Relaxed point defects in Ca5AuPd2 (I4/mcm)

Each is one defect in a periodic cell, named by the atoms that it adds and removes. Nearby atoms may have rearranged, and its site needn't be the most stable one. Unless it was free, the lattice is the bulk crystal's, which may come from another functional.

One interstitial H atom (Au2Ca10HPd4), relaxed in r2SCAN with the lattice free:
17
Lattice="-7.7714 0 0 0 -7.7714 0.0001 11.6572 11.6572 6.9918" pbc="T T T"
Ca -3.872 -3.882 0.013
Ca 0.014 0.004 0.013
Pd -6.757 -4.883 0.059
Pd -0.987 -2.881 0.059
Ca 1.31 -2.585 1.97
Ca -2.63 -1.239 2.019
Ca 2.657 1.246 2.019
Ca -1.283 2.593 1.97
Au 0.014 0.004 3.509
H 3.899 0.004 3.509
Au 3.899 3.889 3.508
Ca 5.142 1.246 4.998
Ca 1.31 2.593 5.047
Ca 6.488 5.186 5.047
Ca 2.657 6.533 4.998
Pd 8.786 4.89 6.958
Pd 6.785 10.66 6.958
